Relaxed structures: Fm-3m RbBr(100) on Fm-3m Rb2PtCl6(100)

2 cells of RbBr(100) on 1 of Rb2PtCl6(100), with [010] along [011]; the film is strained by +1.4% and +1.4% in the plane and +0.0% along its normal. The learned potential PET-MAD placed the film on the substrate, for up to three pairs of terminations. DFT then relaxed up to 6 Å on each side of the interface, with the rest of the substrate held and the rest of the film rigid, and the same atoms of each slab alone.

The interface (12 Br, 24 Cl, 4 Pt and 20 Rb atoms), relaxed in r2SCAN+rVV10:
60
Lattice="6.9548 0 0 0 6.9548 0 0 0 53.76" pbc="T T F"
Cl 3.47 3.472 7.233
Rb 3.469 6.95 7.552
Cl 1.82 1.824 9.621
Cl 5.141 1.831 9.609
Pt 3.479 3.473 9.589
Cl 1.814 5.113 9.614
Cl 5.136 5.121 9.61
Cl 3.482 3.474 11.92
Rb 0.003 3.474 12.072
Rb 3.479 6.95 12.13
Cl 0 6.952 12.246
Pt 0 0 14.582
Cl 1.65 1.65 14.582
Cl 5.305 1.65 14.582
Cl 1.65 5.305 14.582
Cl 5.305 5.305 14.582
Cl 0 0 16.915
Rb 3.477 0 17.041
Rb 0 3.477 17.041
Cl 3.477 3.477 17.167
Cl 1.828 1.828 19.5
Cl 5.127 1.828 19.5
Pt 3.477 3.477 19.5
Cl 1.828 5.127 19.5
Cl 5.127 5.127 19.5
Cl 3.475 3.477 21.831
Rb 6.953 3.477 21.949
Rb 3.471 -0.001 21.992
Cl 6.952 6.954 22.119
Cl 1.643 1.649 24.423
Cl 5.283 1.639 24.427
Cl 1.651 5.314 24.44
Cl 5.291 5.306 24.412
Pt 6.945 6.954 24.444
Rb 6.931 3.476 26.539
Cl 6.934 0.001 26.789
Rb 5.066 1.473 29.373
Br 1.622 2.014 29.44
Br 5.199 4.933 29.42
Rb 1.753 5.473 29.399
Br 5.112 1.638 32.787
Rb 1.634 1.799 32.811
Rb 5.149 5.119 32.802
Br 1.671 5.28 32.798
Br 1.646 1.715 36.216
Rb 5.123 1.715 36.216
Rb 1.646 5.193 36.216
Br 5.123 5.193 36.216
Rb 1.646 1.715 39.644
Br 5.123 1.715 39.644
Br 1.646 5.193 39.644
Rb 5.123 5.193 39.644
Br 1.64 1.714 43.075
Rb 5.135 1.723 43.082
Rb 1.657 5.201 43.082
Br 5.117 5.191 43.075
Rb 1.646 1.715 46.493
Br 5.123 1.713 46.494
Br 1.645 5.191 46.494
Rb 5.124 5.192 46.493

The strained slab of Fm-3m RbBr(100) alone (12 Br and 12 Rb atoms), relaxed in r2SCAN+rVV10:
24
Lattice="6.9548 0 0 0 6.9548 0 0 0 30.24" pbc="T T F"
Br 1.633 1.711 6.556
Rb 5.112 1.719 6.563
Rb 1.641 5.196 6.565
Br 5.113 5.211 6.56
Rb 1.636 1.716 9.963
Br 5.112 1.718 9.974
Br 1.637 5.192 9.975
Rb 5.118 5.186 9.963
Br 1.633 1.708 13.406
Rb 5.11 1.708 13.406
Rb 1.633 5.186 13.406
Br 5.11 5.186 13.406
Rb 1.633 1.708 16.835
Br 5.11 1.708 16.835
Br 1.633 5.186 16.835
Rb 5.11 5.186 16.835
Br 1.628 1.707 20.265
Rb 5.122 1.716 20.273
Rb 1.645 5.194 20.273
Br 5.105 5.184 20.265
Rb 1.634 1.708 23.683
Br 5.11 1.706 23.684
Br 1.633 5.183 23.684
Rb 5.111 5.185 23.683
